Relaxed structures: In0.75Ga0.25As0.8125Sb0.1875/In0.1875Al0.8125As0.25Sb0.75 on InAs(001)

Each layer is strained to the substrate's lattice, and an alloy is one quasirandom cell.

A superlattice of the two layers (Al19As26Ga6In23Sb22), relaxed in r2SCAN:
96
Lattice="8.6069 0 0 0 8.6069 0 0 0 36.4622" pbc="T T T"
In 8.54 4.18 0.607
In 8.606 0.1 0.698
Ga 4.381 4.245 0.75
In 4.313 0.033 0.796
As 2.128 0.035 2.25
As 6.401 4.183 2.207
Sb 2.212 4.272 2.222
As 6.485 0.111 2.269
Ga 6.439 2.129 3.701
In 6.466 6.458 3.662
In 2.134 6.551 3.813
In 2.15 2.06 3.882
As 4.451 2.091 5.204
As 8.447 2.102 5.197
As 4.351 6.518 5.239
As 8.553 6.513 5.27
In 4.388 4.297 6.64
In 8.519 4.289 6.654
In 4.38 0.01 6.853
In 8.521 0.023 6.874
As 2.162 0.008 8.311
Sb 2.154 4.297 8.257
As 6.433 0.002 8.517
Sb 6.45 4.313 8.491
In 2.172 2.088 9.917
Ga 6.437 2.06 9.907
In 2.171 6.522 9.924
Ga 6.44 6.558 9.917
As 8.489 2.102 11.287
As 8.478 6.512 11.309
As 4.427 2.193 11.356
As 4.441 6.421 11.378
Ga 4.474 4.292 12.714
In 8.435 4.295 12.749
In 4.368 0.018 12.884
In 8.531 0.017 12.894
Sb 2.262 4.332 14.121
As 2.15 8.592 14.303
As 6.331 4.223 14.368
As 6.442 0.097 14.501
In 2.173 2.125 15.789
Ga 6.399 2.174 15.849
In 6.391 6.445 15.884
In 2.201 6.494 15.865
As 8.528 2.249 17.19
As 4.346 2.131 17.323
As 0.008 6.376 17.313
As 4.281 6.495 17.498
Al 0.008 4.281 18.604
Al 4.284 4.257 18.649
In 0.059 0.038 18.707
Al 4.218 0.066 18.778
Sb 6.464 4.2 20.137
Sb 2.138 4.28 20.2
As 2.215 0.052 20.285
Sb 6.386 0.108 20.284
Al 2.18 6.552 21.649
Al 2.084 2.089 21.747
In 6.424 6.411 21.793
Al 6.556 2.198 21.859
As 0.04 2.227 23.2
Sb 4.292 2.156 23.282
Sb 0.123 6.384 23.307
Sb 4.177 6.469 23.41
In 0.013 0.124 24.816
Al 0.041 4.16 24.773
Al 4.291 0.056 24.898
Al 4.275 4.262 24.878
Sb 2.138 4.222 26.411
Sb 6.475 4.242 26.382
Sb 2.217 0.065 26.512
Sb 6.393 0.056 26.492
Al 2.171 6.42 27.886
Al 6.438 6.435 27.912
Al 2.166 2.178 28.09
Al 6.433 2.168 28.101
As 0.025 2.206 29.376
Sb 0.018 6.384 29.399
As 4.267 2.146 29.463
Sb 4.285 6.449 29.501
Al 0.034 4.172 30.854
Al 4.281 4.156 30.906
In 0.115 0.088 30.98
Al 4.18 0.137 30.959
Sb 6.359 0.137 32.449
Sb 6.484 4.139 32.373
Sb 2.14 4.26 32.474
As 2.264 0.052 32.568
In 6.418 6.425 33.936
Al 2.211 6.535 33.922
Al 2.097 2.083 34.035
Al 6.557 2.152 34.112
As 0.032 2.103 35.432
Sb 4.315 2.219 35.549
Sb 0.087 6.48 35.493
Sb 4.243 6.366 35.647
